Relaxed surfaces of PtS2Ca2O2H2 (C2/m)

Miller indices refer to the conventional cell with roughly a = 12.6 Å, b = 3.6 Å, c = 7.0 Å, beta = 80.9°. A slab's termination, or an adsorbate's site, needn't be the most stable one. Unless it was free, the lattice is the bulk crystal's, which may come from another functional.

A (201) slab (6 Ca, 6 H, 6 O, 3 Pt and 6 S atoms), relaxed in r2SCAN:
27
Lattice="3.6261 0 0 1.8131 8.6668 0 0 0 29.1742" pbc="T T F"
H 3.626 3.941 7.674
S 1.813 8.418 8.281
O 3.626 3.339 8.423
Ca 1.813 1.899 8.795
Pt 3.626 7.574 9.555
Ca 3.626 4.462 10.499
O 1.813 3.022 10.749
S 1.813 6.694 10.781
H 1.813 2.725 11.667
H 3.626 8.629 12.535
S 3.626 4.639 13.358
O 3.626 8.317 13.447
Ca 1.813 6.894 13.663
Pt 1.813 3.772 14.587
Ca 1.813 0.65 15.511
O 1.813 7.895 15.727
S 3.626 2.906 15.816
H 1.813 7.582 16.639
H 1.813 4.82 17.508
S 1.813 0.851 18.394
O 1.813 4.523 18.426
Ca 3.626 3.083 18.675
Pt 1.813 8.637 19.62
Ca 1.813 5.646 20.38
O 3.626 4.206 20.751
S 3.626 7.794 20.893
H 3.626 3.603 21.501

A (31-1) slab (10 Ca, 10 H, 10 O, 5 Pt and 10 S atoms), relaxed in r2SCAN:
45
Lattice="7.9013 0 0 -1.6275 8.1544 0 0 0 25.5815" pbc="T T F"
H 2.933 1.729 7.363
O 3.045 2.674 7.484
S -0.986 5.825 7.471
H 3.489 6.194 7.705
Ca 4.912 3.789 7.911
Ca 1.326 4.026 7.926
O 3.217 5.374 8.132
Pt 6.103 7.88 8.063
S 7.157 2.005 8.195
S 5.073 7.94 10.047
H 3.556 0.11 10.059
O 1.231 4.568 10.156
Ca -0.332 6.309 10.249
Pt 6.171 2.005 10.372
Ca 3.151 5.788 10.394
H 0.835 3.826 10.626
O 1.607 7.503 10.555
S 5.598 4.275 10.671
S 5.141 1.914 12.487
O -0.403 6.796 12.542
H 2.052 2.311 12.606
Ca 7.604 0.374 12.774
Pt 4.573 4.173 12.791
Ca 1.542 7.972 12.807
O 1.647 1.55 13.039
H -0.807 6.036 12.976
S 4.005 6.433 13.095
S 3.548 4.071 14.911
O 7.539 0.843 15.027
H 0.41 4.52 14.955
Ca 5.996 2.558 15.187
Pt 2.975 6.341 15.21
Ca 1.576 2.037 15.332
O 0.014 3.778 15.426
H 7.218 0.082 15.522
S 4.073 0.406 15.535
O 5.929 2.972 17.45
S 1.989 6.341 17.387
Pt 3.043 0.467 17.519
Ca -0.082 4.321 17.655
Ca 4.234 4.558 17.671
H 5.657 2.152 17.876
S 2.231 2.522 18.111
O 6.101 5.672 18.097
H 6.213 6.617 18.218

A (001) slab (4 Ca, 4 H, 4 O, 2 Pt and 4 S atoms), relaxed in r2SCAN:
18
Lattice="3.6261 0 0 -1.8131 6.2896 0 0 0 27.8458" pbc="T T F"
H 0 2.473 6.387
O 0 2.697 7.318
Ca 1.813 2.825 8.574
S 1.813 0.567 10.311
Pt 1.813 5.352 10.472
S 0 3.857 10.651
Ca 0 1.569 12.394
H 1.813 3.485 13.201
O 1.813 2.552 13.441
O 0 0.464 14.405
H 1.813 5.821 14.644
Ca 1.813 1.447 15.452
S 0 5.448 17.195
Pt 1.813 3.954 17.374
S 0 2.449 17.535
Ca 0 0.19 19.272
O 1.813 0.319 20.528
H 1.813 0.543 21.459

A (111) slab (8 Ca, 8 H, 8 O, 4 Pt and 8 S atoms), relaxed in r2SCAN:
36
Lattice="6.5457 0 0 -2.053 7.63 0 0 0 27.7575" pbc="T T F"
H 2.427 2.328 6.972
O 2.924 2.303 7.791
S 0.918 5.605 7.974
Ca 3.631 0.556 8.9
Ca 3.023 4.046 9.164
Pt -0.792 6.158 9.285
S 3.657 6.729 10.298
O 4.009 2.312 10.386
H 0.717 4.01 10.587
H 4.892 2.202 10.754
O 1.577 3.808 10.976
S -0.081 7.004 11.232
Ca 2.517 2.089 12.12
Pt -2.01 7.625 12.326
Ca 2.077 5.533 12.436
S 4.596 0.585 13.444
O 2.974 3.804 13.598
H -0.35 5.45 13.771
H 3.839 3.633 13.987
O 0.515 5.279 14.159
S 0.945 0.868 14.313
Ca 1.411 3.55 15.321
Pt 5.498 1.458 15.432
Ca 0.972 6.994 15.638
S 3.569 2.079 16.525
O 1.911 5.276 16.782
H -1.404 6.881 17.003
H 2.772 5.073 17.17
O -0.52 6.771 17.372
S -0.169 2.354 17.459
Pt 4.281 2.925 18.472
Ca 0.466 5.037 18.594
Ca 1.911 0.897 18.858
S 2.57 3.478 19.784
O 0.564 6.78 19.967
H 1.062 6.755 20.786

A (403) slab (12 Ca, 12 H, 12 O, 6 Pt and 12 S atoms), relaxed in r2SCAN:
54
Lattice="3.6261 0 0 1.8131 21.6978 0 0 0 27.0809" pbc="T T F"
H 3.626 0.689 6.754
O 3.626 1.298 7.492
S 3.626 6.417 7.619
Ca 1.813 2.144 8.436
Pt 1.813 5.284 8.646
H 3.626 10.674 8.626
Ca 1.813 8.334 8.688
O 3.626 9.764 8.942
S 1.813 14.01 9.521
H 1.813 18.273 9.488
S 3.626 4.122 9.605
O 1.813 17.567 10.14
Ca 3.626 16.087 10.301
Pt 3.626 13.071 10.727
O 1.813 8.511 10.97
S 1.813 1.264 11.181
Ca 3.626 9.899 11.29
H 1.813 7.757 11.568
H 1.813 5.193 11.668
S 1.813 12.095 11.877
Pt 3.626 0.03 12.047
Ca 3.626 3.283 12.325
O 3.626 16.903 12.393
Ca 1.813 18.354 12.371
O 1.813 4.723 12.511
S 3.626 20.504 12.93
H 3.626 16.482 13.261
H 3.626 13.646 13.82
S 3.626 9.625 14.151
O 3.626 3.708 14.57
Ca 1.813 11.774 14.71
O 3.626 13.225 14.688
Ca 1.813 5.147 14.756
Pt 1.813 8.401 15.034
S 1.813 18.033 15.203
H 3.626 3.237 15.413
H 3.626 0.673 15.513
Ca 3.626 20.229 15.791
S 3.626 7.166 15.899
O 1.813 21.617 16.111
Pt 3.626 17.057 16.353
Ca 3.626 14.041 16.78
O 1.813 12.562 16.941
S 1.813 4.309 17.476
H 1.813 11.856 17.593
S 1.813 16.118 17.56
O 3.626 20.365 18.139
Ca 3.626 0.096 18.393
Pt 3.626 3.147 18.435
H 3.626 19.454 18.455
Ca 3.626 6.287 18.645
S 1.813 2.014 19.462
O 1.813 7.132 19.589
H 1.813 7.741 20.327

A (101) slab (8 Ca, 8 H, 8 O, 4 Pt and 8 S atoms), relaxed in r2SCAN with the first 18 atoms held:
36
Lattice="3.6261 0 0 0 13.4187 0 0 0 26.4226" pbc="T T F"
S 1.813 1.259 10.76
O 1.813 8.789 10.94
Ca 0 10.192 11.267
H 1.813 5.273 11.514
Pt 0 0 11.586
H 1.813 8.146 11.658
Ca 0 3.226 11.905
O 1.813 4.63 12.232
S 1.813 12.159 12.412
S 0 9.294 14.011
O 0 3.404 14.191
Ca 1.813 4.808 14.517
Pt 1.813 8.034 14.836
H 0 13.307 14.764
H 0 2.761 14.909
Ca 1.813 11.26 15.156
O 0 12.664 15.482
S 0 6.775 15.662
H 0 0.888 6.314
O 0 1.456 7.085
S 0 6.696 7.483
Ca 1.813 2.284 8.051
Pt 1.813 5.469 8.394
H 0 10.85 8.482
Ca 1.813 8.511 8.699
O 0 9.996 8.923
S 0 4.228 9.245
S 1.813 3.806 17.177
O 1.813 11.457 17.499
Ca 0 12.942 17.723
H 1.813 10.603 17.94
Pt 0 2.565 18.029
Ca 0 5.75 18.371
S 1.813 1.338 18.94
O 1.813 6.578 19.338
H 1.813 7.147 20.109

A (310) slab (8 Ca, 8 H, 8 O, 4 Pt and 8 S atoms), relaxed in r2SCAN:
36
Lattice="7.0201 0 0 0.9777 8.2576 0 0 0 26.9453" pbc="T T F"
H 5.564 7.769 7.262
O 5.167 7.542 8.103
Ca 3.19 7.068 8.837
S 0.674 1.096 8.948
Pt 0.791 3.257 9.644
S 1.016 5.577 9.783
Ca 6.363 7.93 9.987
H 4.989 2.407 10.192
O 4.6 1.745 10.776
O 4.228 7.411 10.79
Ca 2.428 1.279 11.297
H 3.912 6.813 11.476
S 0.627 3.562 11.856
Pt 0.927 5.829 12.163
S 1.181 8.141 12.443
Ca 5.416 2.055 12.901
H 5.237 4.8 12.927
O 3.256 1.659 13.437
O 4.741 4.21 13.509
H 2.761 1.069 14.018
Ca 2.582 3.815 14.044
S 0.775 5.986 14.502
Pt 0.051 0.04 14.783
S 0.35 2.307 15.09
H 5.064 7.313 15.47
Ca 5.57 4.59 15.649
O 3.398 4.124 16.17
O 4.747 6.716 16.155
H 3.009 3.462 16.753
Ca 2.613 6.196 16.959
S 6.981 0.292 17.163
Pt 7.207 2.612 17.302
S 7.324 4.773 17.998
Ca 5.785 7.059 18.108
O 3.809 6.585 18.842
H 3.412 6.358 19.683
